Relaxed surfaces of NiZn3 (Pm-3m)

Miller indices refer to the conventional cell with roughly a = 3.7 Å. A slab's termination, or an adsorbate's site, needn't be the most stable one. Unless it was free, the lattice is the bulk crystal's, which may come from another functional.

A (111) slab (7 Ni and 21 Zn atoms), relaxed in r2SCAN:
28
Lattice="5.2187 0 0 2.6093 4.5195 0 0 0 26.7631" pbc="T T F"
Zn 3.925 2.266 6.869
Zn 6.513 2.266 6.869
Zn 5.219 4.507 6.869
Ni 0 0 7.175
Zn 1.316 0.76 9.116
Zn 3.902 0.76 9.116
Zn 2.609 2.999 9.116
Ni 5.219 3.013 9.156
Ni 2.609 1.507 11.234
Zn 5.219 1.507 11.255
Zn 3.915 3.766 11.255
Zn 6.523 3.766 11.255
Ni 0 0 13.382
Zn 2.609 0 13.382
Zn 1.305 2.26 13.382
Zn 3.914 2.26 13.382
Zn 1.305 0.754 15.508
Zn 3.913 0.754 15.508
Zn 2.609 3.012 15.508
Ni 5.219 3.013 15.529
Ni 2.609 1.507 17.607
Zn 5.219 1.52 17.647
Zn 3.926 3.76 17.647
Zn 6.512 3.76 17.647
Ni 0 0 19.588
Zn 2.609 0.012 19.894
Zn 1.315 2.254 19.894
Zn 3.904 2.254 19.894

A (110) slab (12 Ni and 36 Zn atoms), relaxed in r2SCAN:
48
Lattice="5.2187 0 0 0 7.3803 0 0 0 29.6361" pbc="T T F"
Zn 2.609 0 7.167
Ni 0 0 7.395
Zn 1.318 1.968 8.142
Zn 3.901 1.968 8.142
Zn 1.318 5.412 8.142
Zn 3.901 5.412 8.142
Zn 0 3.69 9.541
Ni 2.609 3.69 9.504
Zn 0 0 9.705
Ni 2.609 0 9.755
Zn 1.315 1.888 10.873
Zn 3.904 1.888 10.873
Zn 1.315 5.493 10.873
Zn 3.904 5.493 10.873
Ni 0 0 12.198
Zn 2.609 0 12.236
Ni 0 3.69 12.242
Zn 2.609 3.69 12.208
Zn 1.304 1.846 13.509
Zn 3.915 1.846 13.509
Zn 1.304 5.535 13.509
Zn 3.915 5.535 13.509
Zn 0 0 14.798
Ni 2.609 0 14.827
Zn 0 3.69 14.838
Ni 2.609 3.69 14.809
Zn 1.304 1.844 16.127
Zn 3.915 1.844 16.127
Zn 1.304 5.536 16.127
Zn 3.915 5.536 16.127
Ni 0 0 17.394
Zn 2.609 0 17.428
Ni 0 3.69 17.439
Zn 2.609 3.69 17.4
Zn 1.315 1.803 18.763
Zn 3.904 1.803 18.763
Zn 1.315 5.578 18.763
Zn 3.904 5.578 18.763
Zn 0 3.69 19.931
Ni 2.609 3.69 19.881
Zn 0 0 20.095
Ni 2.609 0 20.132
Zn 1.318 1.722 21.494
Zn 3.901 1.722 21.494
Zn 1.318 5.658 21.494
Zn 3.901 5.658 21.494
Ni 0 3.69 22.241
Zn 2.609 3.69 22.469

A (221) slab (18 Ni and 54 Zn atoms), relaxed in r2SCAN:
72
Lattice="5.2187 0 0 0 15.6561 0 0 0 25.0505" pbc="T T F"
Zn 1.347 1.186 7.095
Zn 3.872 1.186 7.095
Zn 0 14.714 7.502
Zn 2.609 6.73 7.664
Ni 0 6.645 7.887
Ni 2.609 14.809 7.878
Zn 1.322 4.577 7.973
Zn 3.897 4.577 7.973
Zn 1.295 12.613 8.065
Zn 3.924 12.613 8.065
Zn 2.609 10.489 8.656
Zn 0 2.572 8.822
Ni 2.609 2.569 8.818
Ni 0 10.569 8.932
Zn 1.288 8.344 9.172
Zn 3.93 8.344 9.172
Zn 1.291 0.437 9.582
Zn 3.927 0.437 9.582
Zn 0 6.043 10.118
Ni 2.609 6.099 10.147
Zn 2.609 13.911 10.135
Ni 0 13.962 10.111
Zn 1.318 3.899 10.65
Zn 3.901 3.899 10.65
Zn 1.309 11.772 10.647
Zn 3.91 11.772 10.647
Ni 2.609 9.549 11.131
Zn 0 9.545 11.195
Ni 0 1.77 11.372
Zn 2.609 1.751 11.377
Zn 1.309 7.417 11.848
Zn 3.909 7.417 11.848
Zn 1.306 15.247 12.006
Zn 3.913 15.247 12.006
Ni 0 5.219 12.525
Zn 2.609 5.219 12.525
Zn 0 13.047 12.525
Ni 2.609 13.047 12.525
Zn 1.306 10.846 13.045
Zn 3.913 10.846 13.045
Zn 1.309 3.021 13.202
Zn 3.909 3.021 13.202
Ni 0 8.668 13.678
Zn 2.609 8.686 13.673
Zn 0 0.893 13.856
Ni 2.609 0.889 13.92
Zn 1.318 6.538 14.401
Zn 3.901 6.538 14.401
Zn 1.309 14.321 14.404
Zn 3.91 14.321 14.404
Ni 2.609 4.338 14.903
Zn 0 4.394 14.932
Ni 0 12.132 14.94
Zn 2.609 12.183 14.916
Zn 1.291 10 15.469
Zn 3.927 10 15.469
Zn 1.288 2.093 15.879
Zn 3.93 2.093 15.879
Ni 0 15.524 16.119
Zn 0 7.866 16.229
Ni 2.609 7.868 16.233
Zn 2.609 15.605 16.395
Zn 1.295 13.48 16.986
Zn 3.924 13.48 16.986
Zn 1.322 5.861 17.078
Zn 3.897 5.861 17.078
Ni 0 3.793 17.164
Ni 2.609 11.285 17.173
Zn 2.609 3.707 17.386
Zn 0 11.379 17.549
Zn 1.347 9.251 17.956
Zn 3.872 9.251 17.956

A (211) slab (14 Ni and 42 Zn atoms), relaxed in r2SCAN:
56
Lattice="5.2187 0 0 0 12.7831 0 0 0 24.5255" pbc="T T F"
Zn 1.321 0.534 7.28
Zn 3.898 0.534 7.28
Zn 2.609 2.627 7.441
Zn 2.609 8.528 7.804
Ni 0 2.473 7.989
Ni 0 8.777 8.054
Zn 1.305 10.78 8.302
Zn 3.913 10.78 8.302
Zn 1.303 4.537 8.368
Zn 3.916 4.537 8.368
Zn 0 6.553 9.022
Ni 2.609 6.496 9.299
Ni 2.609 12.681 9.39
Zn 0 12.768 9.359
Zn 1.341 2.139 9.989
Zn 3.878 2.139 9.989
Zn 1.308 8.58 10.064
Zn 3.911 8.58 10.064
Ni 0 4.245 10.693
Zn 2.609 4.295 10.674
Ni 0 10.671 10.798
Zn 2.609 10.66 10.776
Zn 1.282 6.384 11.452
Zn 3.937 6.384 11.452
Zn 1.302 0.008 11.588
Zn 3.916 0.008 11.588
Zn 0 2.131 12.263
Ni 2.609 2.131 12.263
Zn 0 8.522 12.263
Ni 2.609 8.522 12.263
Zn 1.302 4.253 12.938
Zn 3.916 4.253 12.938
Zn 1.282 10.66 13.073
Zn 3.937 10.66 13.073
Ni 0 6.373 13.727
Zn 2.609 6.384 13.749
Ni 0 0.016 13.833
Zn 2.609 12.749 13.851
Zn 1.341 2.122 14.537
Zn 3.878 2.122 14.537
Zn 1.308 8.465 14.461
Zn 3.911 8.465 14.461
Ni 2.609 4.363 15.136
Zn 0 4.276 15.167
Ni 2.609 10.548 15.227
Zn 0 10.491 15.504
Zn 1.305 6.264 16.224
Zn 3.913 6.264 16.224
Zn 1.303 12.508 16.158
Zn 3.916 12.508 16.158
Ni 0 1.788 16.537
Ni 0 8.267 16.472
Zn 2.609 8.516 16.722
Zn 2.609 1.634 17.084
Zn 1.321 3.727 17.246
Zn 3.898 3.727 17.246
